Relaxed structures from a DFT study of Si on Hf's site in a stack of monoclinic HfO2(010) between TiN(001) electrodes

They can include metastable forms and reference structures, such as a clean host or a free molecule. Learned potentials proposed many of the starting structures, and made any amorphous part.

A periodic cell (Hf55N60O112SiTi60), relaxed in r2SCAN:
288
Lattice="10.59 0 0 3.6134 10.0883 0 0.1023 0.1834 29.9502" pbc="T T T"
Ti 3.262 1.396 0.042
N 10.032 4.489 0.007
Ti 7.995 4.905 0.04
N 5.927 5.313 0.031
Ti 3.861 5.815 0.009
N 12.386 6.168 0.034
Ti 10.362 6.588 0.003
Ti 6.252 7.419 0.036
Ti 8.618 9.108 0.016
N 6.545 9.489 0.026
N 9.382 0.257 0.073
Ti 7.339 0.677 0.068
N 5.277 1.101 0.075
Ti 9.669 2.372 0.084
Ti 5.676 3.189 0.067
Ti 12.036 4.127 0.075
N 10.676 8.677 0.075
Ti 4.442 9.847 0.079
Ti 12.66 8.262 0.173
N 3.227 1.523 2.1
Ti 1.171 1.943 2.104
N 9.706 2.386 2.129
Ti 7.654 2.809 2.134
N 5.6 3.215 2.126
Ti 3.546 3.645 2.082
N 1.485 4.05 2.117
Ti 10.025 4.494 2.127
N 7.966 4.904 2.117
Ti 5.915 5.323 2.119
N 3.857 5.735 2.103
N 10.33 6.582 2.136
Ti 8.276 7.001 2.125
N 6.231 7.406 2.115
Ti 4.187 7.818 2.103
N 12.697 8.259 2.139
N 8.583 9.095 2.14
Ti 6.546 9.5 2.135
N 4.473 9.929 2.126
Ti 9.388 0.296 2.164
N 7.338 0.696 2.151
Ti 5.276 1.099 2.163
Ti 12.38 6.14 2.151
Ti 10.616 8.675 2.178
N 9.387 0.28 4.247
Ti 3.218 1.542 4.22
N 1.167 1.959 4.212
Ti 9.698 2.383 4.232
N 7.643 2.804 4.245
Ti 5.586 3.231 4.23
N 3.531 3.639 4.216
Ti 1.476 4.067 4.216
N 5.901 5.319 4.244
Ti 3.853 5.735 4.239
N 4.161 7.837 4.221
Ti 4.467 9.938 4.226
Ti 7.335 0.703 4.269
N 5.274 1.12 4.253
N 10.01 4.485 4.257
Ti 7.955 4.906 4.259
N 12.381 6.161 4.255
Ti 10.319 6.586 4.292
N 8.269 7.002 4.264
Ti 6.216 7.411 4.255
Ti 12.689 8.265 4.258
N 10.633 8.689 4.279
Ti 8.583 9.092 4.276
N 6.525 9.522 4.252
Ti 9.397 0.29 6.34
Ti 5.264 1.134 6.343
N 3.212 1.547 6.349
Ti 1.171 1.981 6.303
N 9.693 2.385 6.334
Ti 3.511 3.637 6.327
N 3.836 5.742 6.349
Ti 4.161 7.841 6.327
N 4.466 9.95 6.327
N 7.33 0.711 6.381
Ti 7.627 2.812 6.353
N 5.569 3.228 6.385
N 1.466 4.072 6.362
Ti 9.998 4.488 6.401
N 7.937 4.901 6.372
Ti 5.885 5.319 6.373
Ti 12.371 6.162 6.371
N 10.319 6.588 6.375
Ti 8.263 6.997 6.415
N 6.206 7.419 6.358
N 12.69 8.272 6.35
Ti 10.616 8.694 6.407
N 8.573 9.114 6.37
Ti 6.522 9.529 6.384
Ti 7.339 0.827 8.444
Ti 3.181 1.616 8.437
N 1.168 1.982 8.384
Ti 9.734 2.323 8.389
N 3.484 3.649 8.413
Ti 7.84 4.805 8.422
Ti 3.843 5.731 8.427
Ti 10.345 6.579 8.403
Ti 6.123 7.398 8.421
N 4.151 7.854 8.398
Ti 12.768 8.315 8.394
Ti 8.557 9.226 8.395
Ti 4.46 9.979 8.382
N 9.409 0.286 8.502
N 5.262 1.133 8.473
N 7.607 2.81 8.47
Ti 5.487 3.167 8.486
Ti 1.507 4.024 8.45
N 9.965 4.479 8.56
N 5.857 5.29 8.626
N 12.372 6.207 8.551
N 8.272 6.999 8.583
N 10.607 8.721 8.558
N 6.517 9.537 8.565
O 9.852 2.283 10.472
O 3.829 5.797 10.483
O 6.299 7.439 10.529
O 12.591 8.356 10.549
O 4.473 9.937 10.459
O 7.647 0.66 10.553
O 3.121 1.502 10.583
O 11.9 4.374 10.561
O 7.852 4.957 10.623
Hf 9.912 4.196 10.73
O 10.341 6.666 10.694
Hf 8.215 6.941 10.743
Hf 10.595 8.948 10.711
O 8.528 9.028 10.739
Hf 6.392 9.593 10.743
O 4.874 3.247 10.775
Hf 12.569 6.265 10.889
Hf 9.647 0.343 11.106
Hf 5.583 5.11 11.24
Si 3.56 2.598 11.769
O 1.984 2.602 12.589
O 5.232 6.517 12.63
O 4.366 1.555 12.847
O 4.053 4.015 12.825
O 9.81 4.149 12.802
O 3.371 9.03 12.84
O 11.01 9.016 12.788
O 6.309 9.307 12.83
O 9.435 1.366 12.896
O 6.77 4.198 12.907
O 12.576 6.173 12.905
O 8.548 6.777 12.892
Hf 10.953 2.681 13.723
Hf 4.855 8.013 13.749
Hf 5.537 2.956 13.943
Hf 10.002 7.757 13.971
Hf 8.32 4.947 14.109
Hf 3.823 0.133 14.288
Hf 2.98 5.167 14.265
Hf 12.792 9.944 14.26
O 10.898 1.01 14.903
O 5.64 1.11 14.886
O 10.05 6.046 14.912
O 4.555 6.229 15.031
O 1.6 3.761 15.151
O 8.678 8.755 15.158
O 9.537 3.626 15.34
O 6.066 8.812 15.335
O 4.306 3.692 15.413
O 6.918 3.703 15.359
O 11.337 8.69 15.359
O 3.409 8.699 15.454
O 7.373 6.183 15.597
O 8.273 1.084 15.719
O 2.923 1.193 15.662
O 12.646 6.138 15.815
Hf 10.955 5.047 16.406
Hf 5.667 5.158 16.39
Hf 10.171 10.18 16.399
Hf 4.797 10.123 16.451
Hf 8.263 2.834 16.825
Hf 7.392 7.855 16.811
Hf 2.953 2.873 16.865
Hf 12.688 7.853 16.894
O 1.209 1.817 17.477
O 6.516 1.786 17.508
O 10.922 6.809 17.518
O 5.698 6.857 17.517
O 8.821 9.251 17.772
O 1.733 4.228 17.938
O 9.663 4.218 17.877
O 4.376 4.26 17.891
O 3.53 9.288 17.926
O 6.191 9.291 17.943
O 7.021 4.242 17.955
O 11.465 9.27 17.984
O 3.862 1.803 18.302
O 9.137 1.785 18.346
O 8.298 6.823 18.312
O 3.014 6.837 18.375
Hf 10.874 2.848 19.005
Hf 5.61 2.873 18.997
Hf 4.749 7.897 19.026
Hf 10.023 7.883 18.985
Hf 8.291 5.08 19.442
Hf 7.453 10.156 19.421
Hf 3.016 5.102 19.457
Hf 12.732 10.153 19.454
O 5.586 1.122 20.088
O 10.871 1.116 20.073
O 4.745 6.153 20.096
O 10.022 6.16 20.103
O 1.581 3.727 20.447
O 6.88 3.705 20.474
O 9.518 3.697 20.545
O 6.01 8.787 20.451
O 8.657 8.775 20.521
O 11.295 8.763 20.49
O 4.24 3.716 20.569
O 3.369 8.768 20.559
O 2.938 1.12 20.899
O 7.354 6.164 20.885
O 12.698 6.168 20.946
O 8.222 1.114 20.969
Hf 5.661 5.108 21.605
Hf 10.944 5.112 21.575
Hf 4.782 10.211 21.59
Hf 10.087 10.182 21.608
Hf 2.94 2.823 22.041
Hf 7.357 7.887 21.984
Hf 12.669 7.914 22.025
Hf 8.267 2.829 22.107
O 1.194 1.844 22.674
O 10.968 6.81 22.738
O 5.619 6.859 22.695
O 6.498 1.772 22.816
O 9.64 4.324 23.015
O 3.485 9.38 23.048
O 1.783 4.234 23.091
O 6.978 4.22 23.102
O 4.352 4.262 23.104
O 6.165 9.311 23.062
O 8.769 9.318 23.074
O 11.445 9.282 23.119
O 8.29 6.838 23.422
O 9.304 1.811 23.546
O 3.771 1.808 23.599
O 2.987 6.943 23.583
Hf 10.906 3.035 24.212
Hf 9.976 7.884 24.165
Hf 4.74 8.086 24.162
Hf 5.493 2.881 24.27
Hf 3.022 5.192 24.546
Hf 8.186 5.141 24.6
Hf 7.37 10.052 24.625
Hf 12.642 10.095 24.659
O 5.222 1.232 25.527
O 11.871 4.789 25.453
O 4.743 6.538 25.521
O 0.905 1.829 25.646
O 9.383 3.773 25.619
O 6.802 3.908 25.608
O 9.631 6.34 25.581
O 8.583 8.702 25.585
O 11.171 8.868 25.571
O 5.882 9.063 25.606
O 4.143 3.939 25.719
O 3.319 8.848 25.684
O 7.999 1.335 25.777
Hf 10.019 10.136 26.631
Hf 6.028 5.434 26.914
Hf 10.52 4.868 27.042
Hf 7.904 2.862 27.226
Hf 8.484 7.273 27.237
Hf 4.552 8.127 27.238
Hf 1.146 1.832 27.641
O 8.116 5.07 27.73
O 3.167 1.829 27.811
Hf 3.704 3.754 27.783
O 4.107 5.934 27.846
O 6.423 7.364 27.753
O 9.863 2.816 27.89
O 5.82 3.528 27.896
O 1.626 4.052 27.887
O 10.366 6.658 27.934
O 4.479 9.993 27.937
O 8.886 9.165 27.981
O 7.31 1.092 28.065
N 4.249 8.009 29.758
N 1.256 2.082 29.898
N 7.777 2.994 29.906
N 3.658 3.809 29.896
N 8.389 7.174 29.885

A periodic cell (Hf55N60O112SiTi60), relaxed in r2SCAN:
288
Lattice="10.59 0 0 3.6134 10.0883 0 0.1023 0.1834 29.9502" pbc="T T T"
Ti 3.318 1.405 0.046
N 10.089 4.498 0.01
Ti 8.054 4.915 0.044
N 5.985 5.323 0.038
Ti 3.921 5.828 0.014
N 12.446 6.179 0.039
Ti 10.422 6.598 0.001
Ti 6.308 7.429 0.044
Ti 8.677 9.114 0.024
N 6.605 9.497 0.032
N 9.442 0.267 0.079
Ti 7.4 0.682 0.063
N 5.335 1.109 0.083
Ti 9.727 2.381 0.088
Ti 5.732 3.197 0.069
Ti 1.503 4.138 0.08
N 10.738 8.685 0.078
Ti 4.507 9.856 0.087
Ti 12.725 8.272 0.182
N 3.298 1.535 2.108
Ti 1.242 1.956 2.111
N 9.777 2.397 2.134
Ti 7.726 2.819 2.141
N 5.67 3.226 2.12
Ti 3.613 3.656 2.088
N 1.555 4.062 2.128
Ti 10.097 4.508 2.13
N 8.037 4.915 2.121
Ti 5.986 5.336 2.126
N 3.927 5.747 2.11
N 10.401 6.593 2.143
Ti 8.347 7.01 2.134
N 6.302 7.418 2.126
Ti 4.257 7.83 2.117
N 12.768 8.27 2.15
N 8.654 9.105 2.148
Ti 6.616 9.513 2.142
N 4.545 9.942 2.136
Ti 9.46 0.306 2.171
N 7.409 0.706 2.152
Ti 5.346 1.109 2.171
Ti 12.45 6.151 2.159
Ti 10.687 8.685 2.183
Ti 3.299 1.557 4.231
N 1.25 1.974 4.225
Ti 9.788 2.395 4.237
N 7.73 2.817 4.244
Ti 5.67 3.244 4.223
N 3.616 3.652 4.224
Ti 1.561 4.082 4.229
N 4.243 7.853 4.235
Ti 4.55 9.953 4.236
N 9.471 0.294 4.257
Ti 7.421 0.711 4.278
N 5.358 1.132 4.255
N 10.098 4.5 4.266
Ti 8.043 4.924 4.268
N 5.987 5.333 4.251
Ti 3.937 5.748 4.253
N 12.464 6.176 4.267
Ti 10.404 6.602 4.305
N 8.354 7.016 4.277
Ti 6.3 7.427 4.268
Ti 12.772 8.28 4.27
N 10.716 8.701 4.289
Ti 8.665 9.104 4.282
N 6.607 9.537 4.269
Ti 5.356 1.153 6.338
Ti 1.268 2.001 6.322
N 9.794 2.404 6.348
Ti 7.729 2.829 6.338
Ti 3.619 3.65 6.337
Ti 4.257 7.861 6.345
N 4.559 9.97 6.346
Ti 9.495 0.307 6.352
N 7.427 0.724 6.38
N 3.306 1.564 6.364
N 5.674 3.239 6.373
N 1.571 4.089 6.379
Ti 10.103 4.508 6.418
N 8.042 4.919 6.372
Ti 5.99 5.326 6.378
N 3.936 5.757 6.352
Ti 12.474 6.18 6.386
N 10.417 6.606 6.397
Ti 8.356 7.019 6.432
N 6.3 7.433 6.376
N 12.784 8.29 6.369
Ti 10.709 8.707 6.422
N 8.665 9.133 6.385
Ti 6.611 9.544 6.419
Ti 7.449 0.835 8.436
N 1.269 2.006 8.4
Ti 9.838 2.366 8.411
N 7.74 2.824 8.437
N 3.613 3.657 8.419
Ti 8.005 4.818 8.413
Ti 3.923 5.742 8.418
Ti 10.47 6.601 8.434
Ti 6.215 7.43 8.434
N 4.25 7.871 8.423
Ti 12.87 8.313 8.422
Ti 8.651 9.246 8.413
Ti 4.544 10.002 8.41
N 9.508 0.313 8.515
N 5.362 1.141 8.467
Ti 3.279 1.649 8.45
Ti 5.652 3.142 8.535
Ti 1.612 4.074 8.466
N 10.095 4.505 8.609
N 5.995 5.315 8.608
N 12.486 6.226 8.608
N 8.365 7.032 8.606
N 10.709 8.742 8.568
N 6.604 9.56 8.611
O 3.99 5.708 10.428
O 7.74 0.685 10.543
O 9.955 2.355 10.507
O 5.591 3.199 10.489
O 4.541 9.958 10.481
O 3.111 1.626 10.639
O 8.015 4.987 10.604
O 12.694 8.365 10.598
O 12.061 4.435 10.681
O 10.438 6.714 10.724
O 6.35 7.4 10.683
Hf 10.691 8.972 10.709
Hf 10.071 4.27 10.801
Hf 8.321 6.986 10.759
O 8.603 9.068 10.758
Hf 6.449 9.591 10.759
Hf 5.817 5.007 10.904
Hf 9.711 0.452 11.15
Hf 12.813 6.323 11.061
Si 2.98 2.42 12.048
O 3.63 3.845 12.631
O 1.49 2.281 12.651
O 3.619 6.638 12.711
O 9.615 4.186 12.835
O 6.218 9.145 12.839
O 11.065 9.057 12.806
O 3.362 9.334 12.844
O 4.043 1.491 12.94
O 9.152 1.458 12.946
O 6.43 4.516 12.909
O 8.624 6.79 12.893
O 11.836 6.124 13.025
Hf 10.417 7.345 13.742
Hf 4.603 8.074 13.75
Hf 10.586 2.685 13.896
Hf 5.329 2.957 13.853
Hf 8.148 5.026 14.134
Hf 2.896 5.304 14.153
Hf 12.552 9.967 14.232
Hf 7.328 10.076 14.338
O 5.509 1.137 14.828
O 4.547 6.237 14.941
O 10.62 1.036 15.049
O 1.42 3.756 15.147
O 9.758 6.086 15.125
O 6.74 3.664 15.265
O 4.11 3.751 15.258
O 11.203 8.609 15.32
O 3.269 8.654 15.344
O 5.89 8.78 15.341
O 8.538 8.787 15.326
O 9.326 3.641 15.364
O 2.788 1.152 15.647
O 7.203 6.181 15.579
O 8.068 1.043 15.693
O 12.525 6.163 15.71
Hf 9.982 10.094 16.334
Hf 10.839 5.026 16.424
Hf 5.55 5.141 16.351
Hf 4.678 10.12 16.441
Hf 8.092 2.772 16.825
Hf 2.825 2.852 16.81
Hf 7.31 7.846 16.809
Hf 12.58 7.847 16.879
O 6.361 1.741 17.475
O 1.126 1.797 17.489
O 5.595 6.813 17.509
O 10.903 6.763 17.573
O 4.268 4.214 17.813
O 1.641 4.21 17.922
O 6.915 4.207 17.914
O 9.566 4.182 17.881
O 8.728 9.237 17.856
O 11.362 9.249 17.947
O 3.422 9.253 17.878
O 6.092 9.261 17.938
O 3.746 1.785 18.28
O 9.034 1.754 18.314
O 2.95 6.8 18.318
O 8.235 6.782 18.276
Hf 5.497 2.84 18.964
Hf 10.783 2.83 18.999
Hf 4.667 7.869 19.001
Hf 9.943 7.862 18.986
Hf 2.928 5.081 19.43
Hf 8.206 5.05 19.419
Hf 7.371 10.132 19.401
Hf 12.635 10.128 19.431
O 5.493 1.116 20.089
O 10.775 1.092 20.058
O 4.662 6.13 20.076
O 9.921 6.139 20.113
O 1.497 3.71 20.433
O 6.795 3.689 20.441
O 5.933 8.764 20.439
O 4.152 3.704 20.537
O 9.435 3.674 20.54
O 3.287 8.745 20.526
O 8.585 8.76 20.535
O 11.22 8.75 20.474
O 2.858 1.105 20.886
O 8.144 1.1 20.948
O 7.278 6.151 20.862
O 12.62 6.156 20.912
Hf 5.597 5.091 21.576
Hf 10.875 5.099 21.56
Hf 4.717 10.194 21.566
Hf 10.014 10.174 21.594
Hf 2.885 2.799 22.029
Hf 7.295 7.867 21.977
Hf 12.612 7.894 22.012
Hf 8.21 2.807 22.101
O 1.143 1.824 22.665
O 5.561 6.841 22.679
O 10.921 6.793 22.732
O 6.45 1.76 22.81
O 9.597 4.307 23.013
O 3.433 9.358 23.026
O 1.74 4.217 23.08
O 4.309 4.243 23.083
O 6.936 4.212 23.089
O 6.117 9.3 23.054
O 8.72 9.312 23.078
O 11.396 9.268 23.101
O 8.247 6.831 23.415
O 9.266 1.796 23.533
O 3.734 1.8 23.589
O 2.943 6.931 23.574
Hf 4.703 8.074 24.148
Hf 10.879 3.018 24.206
Hf 9.937 7.882 24.156
Hf 5.46 2.883 24.266
Hf 2.996 5.177 24.529
Hf 8.173 5.128 24.585
Hf 7.346 10.046 24.612
Hf 12.608 10.075 24.64
O 11.857 4.786 25.445
O 5.202 1.229 25.515
O 4.741 6.535 25.512
O 0.938 1.847 25.644
O 9.376 3.762 25.619
O 6.797 3.903 25.6
O 9.621 6.334 25.57
O 8.564 8.703 25.591
O 11.144 8.866 25.558
O 5.864 9.045 25.597
O 4.131 3.938 25.71
O 3.306 8.856 25.676
O 7.995 1.329 25.77
Hf 10.014 10.149 26.625
Hf 6.05 5.442 26.911
Hf 10.532 4.864 27.042
Hf 7.927 2.864 27.22
Hf 8.51 7.272 27.234
Hf 4.585 8.141 27.216
Hf 1.185 1.84 27.639
O 8.149 5.072 27.727
O 6.455 7.372 27.75
O 3.207 1.838 27.816
Hf 3.733 3.766 27.787
O 9.896 2.818 27.888
O 5.854 3.534 27.895
O 1.659 4.062 27.883
O 4.146 5.95 27.854
O 10.401 6.656 27.927
O 4.526 9.998 27.939
O 8.924 9.162 27.989
O 7.337 1.091 28.061
N 4.31 8.02 29.781
N 1.314 2.093 29.902
N 7.832 3.001 29.908
N 3.714 3.82 29.9
N 8.446 7.181 29.892

A periodic cell (Hf55N60O112SiTi60), relaxed in r2SCAN:
288
Lattice="10.59 0 0 3.6134 10.0883 0 0.1023 0.1834 29.9502" pbc="T T T"
Ti 3.32 1.386 0.046
N 10.09 4.477 0.011
Ti 8.052 4.896 0.043
N 5.986 5.301 0.032
Ti 3.918 5.806 0.018
N 12.445 6.158 0.039
Ti 10.425 6.581 0.003
Ti 6.307 7.412 0.043
Ti 8.68 9.091 0.025
N 6.606 9.479 0.032
N 9.443 0.245 0.08
Ti 7.4 0.662 0.067
N 5.336 1.089 0.083
Ti 9.728 2.358 0.086
Ti 5.731 3.178 0.063
Ti 1.503 4.114 0.079
N 10.739 8.664 0.078
Ti 4.505 9.838 0.086
Ti 12.726 8.25 0.184
N 3.298 1.511 2.109
Ti 1.242 1.931 2.113
N 9.778 2.372 2.134
Ti 7.726 2.793 2.141
N 5.67 3.203 2.129
Ti 3.614 3.632 2.083
N 1.555 4.038 2.127
Ti 10.098 4.482 2.131
N 8.037 4.89 2.116
Ti 5.984 5.312 2.118
N 3.926 5.723 2.111
N 10.403 6.568 2.14
Ti 8.349 6.987 2.139
N 6.302 7.395 2.12
Ti 4.256 7.806 2.121
N 8.655 9.083 2.148
Ti 6.615 9.49 2.139
N 4.545 9.917 2.136
Ti 9.461 0.282 2.172
N 7.41 0.681 2.155
Ti 5.347 1.085 2.168
Ti 12.451 6.127 2.16
N 12.769 8.245 2.152
Ti 10.69 8.661 2.184
Ti 3.301 1.527 4.231
N 1.253 1.945 4.227
Ti 9.787 2.366 4.24
N 7.733 2.786 4.241
Ti 5.671 3.213 4.243
N 3.615 3.626 4.221
Ti 1.564 4.052 4.232
N 5.986 5.307 4.244
Ti 3.937 5.721 4.246
N 4.245 7.824 4.238
Ti 4.552 9.924 4.24
N 9.472 0.264 4.263
Ti 7.422 0.679 4.272
N 5.361 1.102 4.259
N 10.098 4.471 4.262
Ti 8.043 4.892 4.256
N 12.465 6.147 4.271
Ti 10.408 6.572 4.301
N 8.355 6.988 4.263
Ti 6.299 7.402 4.255
Ti 12.774 8.251 4.271
N 10.718 8.671 4.294
Ti 8.666 9.084 4.282
N 6.609 9.508 4.268
Ti 5.358 1.081 6.346
Ti 1.26 1.966 6.326
N 9.799 2.368 6.349
Ti 7.757 2.778 6.332
N 5.679 3.207 6.344
Ti 3.599 3.625 6.336
Ti 4.253 7.828 6.348
Ti 9.49 0.265 6.364
N 7.428 0.687 6.396
N 3.308 1.531 6.367
N 1.567 4.059 6.378
Ti 10.112 4.479 6.406
N 8.046 4.889 6.362
Ti 5.991 5.324 6.377
N 3.938 5.727 6.351
Ti 12.479 6.151 6.392
N 10.418 6.576 6.401
Ti 8.358 7 6.392
N 6.305 7.412 6.366
N 12.787 8.253 6.381
Ti 10.718 8.675 6.43
N 8.667 9.09 6.39
Ti 6.613 9.514 6.418
N 4.558 9.937 6.351
Ti 5.677 3.134 8.31
N 1.269 1.973 8.401
Ti 9.818 2.334 8.417
N 7.729 2.79 8.447
N 3.638 3.618 8.447
Ti 8.01 4.831 8.405
Ti 3.958 5.701 8.417
Ti 10.395 6.577 8.448
Ti 6.27 7.366 8.447
N 4.259 7.826 8.421
Ti 12.867 8.258 8.444
Ti 8.653 9.16 8.43
Ti 4.544 9.97 8.417
N 9.505 0.272 8.533
Ti 7.438 0.785 8.473
N 5.366 1.127 8.495
Ti 3.292 1.632 8.453
Ti 1.63 4.03 8.473
N 8.361 7.002 8.54
N 10.097 4.468 8.585
N 5.999 5.24 8.629
N 12.494 6.183 8.614
N 10.711 8.695 8.6
N 6.607 9.535 8.6
O 9.898 2.344 10.494
O 8.052 5.013 10.502
O 4.048 5.597 10.455
O 6.354 7.398 10.548
O 4.54 9.928 10.483
O 7.724 0.58 10.568
O 3.088 1.632 10.646
O 12.066 4.354 10.608
O 12.702 8.261 10.597
O 10.321 6.625 10.677
Hf 6.458 9.566 10.734
Hf 10.067 4.279 10.776
Hf 10.699 8.843 10.765
O 8.597 8.961 10.769
Hf 5.921 5.099 10.955
Hf 2.27 6.223 11.032
Hf 9.709 0.448 11.163
Hf 8.247 6.938 11.214
O 5.901 3.408 11.984
Si 2.79 2.402 12.052
O 1.273 2.258 12.567
O 6.86 5.907 12.617
O 3.376 3.82 12.682
O 3.608 6.625 12.708
O 9.514 4.276 12.816
O 6.266 9.024 12.811
O 11.259 8.965 12.836
O 9.117 1.489 12.944
O 11.86 5.939 12.908
O 3.428 9.387 12.872
O 3.795 1.454 12.984
O 9.002 7.119 13.063
Hf 4.617 8.039 13.727
Hf 5.233 2.847 13.75
Hf 10.47 2.759 13.893
Hf 10.788 7.291 13.943
Hf 2.871 5.257 14.142
Hf 8.153 5.29 14.126
Hf 7.287 10.018 14.345
Hf 12.578 10.031 14.25
O 5.504 1.065 14.706
O 6.666 3.87 14.914
O 4.457 6.259 14.99
O 10.588 1.121 15.077
O 11.973 3.815 15.153
O 9.697 6.164 15.217
O 4.067 3.753 15.272
O 5.848 8.789 15.338
O 9.295 3.718 15.4
O 3.261 8.702 15.358
O 11.212 8.744 15.395
O 12.307 6.366 15.472
O 8.486 8.845 15.46
O 7.152 6.266 15.627
O 2.777 1.146 15.663
O 8.019 1.132 15.663
Hf 5.526 5.154 16.302
Hf 9.938 10.146 16.337
Hf 10.796 5.043 16.442
Hf 4.656 10.152 16.427
Hf 8.102 2.796 16.826
Hf 2.819 2.863 16.802
Hf 7.28 7.885 16.869
Hf 12.568 7.91 16.895
O 6.303 1.824 17.404
O 1.105 1.828 17.495
O 5.569 6.821 17.532
O 10.927 6.788 17.601
O 4.263 4.239 17.818
O 6.917 4.234 17.851
O 9.565 4.213 17.914
O 1.641 4.253 17.898
O 3.405 9.287 17.889
O 8.732 9.285 17.924
O 6.067 9.297 17.95
O 11.355 9.293 17.963
O 3.726 1.813 18.294
O 9.008 1.789 18.306
O 2.953 6.804 18.269
O 8.238 6.812 18.295
Hf 5.477 2.877 18.954
Hf 10.784 2.855 19.005
Hf 4.653 7.89 18.996
Hf 9.941 7.889 19.001
Hf 2.921 5.105 19.421
Hf 8.194 5.075 19.418
Hf 7.366 10.161 19.411
Hf 12.624 10.156 19.446
O 10.759 1.121 20.065
O 5.492 1.151 20.085
O 4.631 6.164 20.094
O 9.897 6.164 20.133
O 1.49 3.735 20.424
O 6.781 3.727 20.411
O 5.923 8.785 20.444
O 4.141 3.73 20.539
O 9.423 3.696 20.549
O 3.271 8.771 20.529
O 11.213 8.777 20.484
O 8.579 8.79 20.561
O 2.85 1.127 20.899
O 7.259 6.179 20.86
O 12.596 6.186 20.894
O 8.13 1.127 20.95
Hf 5.585 5.116 21.575
Hf 10.865 5.119 21.562
Hf 4.709 10.213 21.568
Hf 9.999 10.198 21.599
Hf 2.881 2.82 22.035
Hf 7.285 7.888 21.984
Hf 12.602 7.911 22.015
Hf 8.208 2.827 22.108
O 1.135 1.846 22.665
O 10.916 6.809 22.738
O 5.553 6.857 22.687
O 6.44 1.782 22.811
O 9.594 4.323 23.022
O 3.426 9.374 23.029
O 1.736 4.239 23.078
O 6.931 4.232 23.081
O 4.305 4.26 23.089
O 6.106 9.32 23.06
O 8.712 9.333 23.093
O 11.386 9.287 23.103
O 8.239 6.844 23.418
O 9.258 1.812 23.533
O 3.724 1.816 23.596
O 2.936 6.943 23.573
Hf 10.877 3.033 24.208
Hf 9.927 7.895 24.16
Hf 4.694 8.088 24.151
Hf 5.453 2.894 24.269
Hf 2.994 5.191 24.534
Hf 8.169 5.138 24.586
Hf 7.338 10.058 24.621
Hf 12.602 10.086 24.642
O 11.855 4.785 25.448
O 5.196 1.238 25.519
O 4.73 6.543 25.516
O 0.93 1.846 25.64
O 9.372 3.766 25.622
O 6.795 3.908 25.597
O 9.616 6.339 25.571
O 8.554 8.709 25.598
O 11.139 8.873 25.56
O 5.858 9.046 25.603
O 4.129 3.946 25.714
O 3.297 8.862 25.678
O 7.982 1.337 25.765
Hf 10.006 10.151 26.628
Hf 6.045 5.434 26.916
Hf 10.53 4.856 27.046
Hf 7.925 2.858 27.22
Hf 8.508 7.267 27.238
Hf 4.58 8.131 27.216
Hf 1.183 1.828 27.634
O 8.146 5.063 27.729
O 3.205 1.824 27.81
Hf 3.732 3.753 27.787
O 6.45 7.364 27.752
O 9.894 2.804 27.887
O 5.854 3.518 27.892
O 1.657 4.046 27.883
O 4.142 5.935 27.855
O 10.4 6.646 27.929
O 4.523 9.987 27.941
O 8.925 9.153 27.992
O 7.345 1.079 28.061
N 4.31 8.001 29.781
N 1.313 2.074 29.902
N 7.832 2.983 29.91
N 3.714 3.8 29.901
N 8.446 7.162 29.89
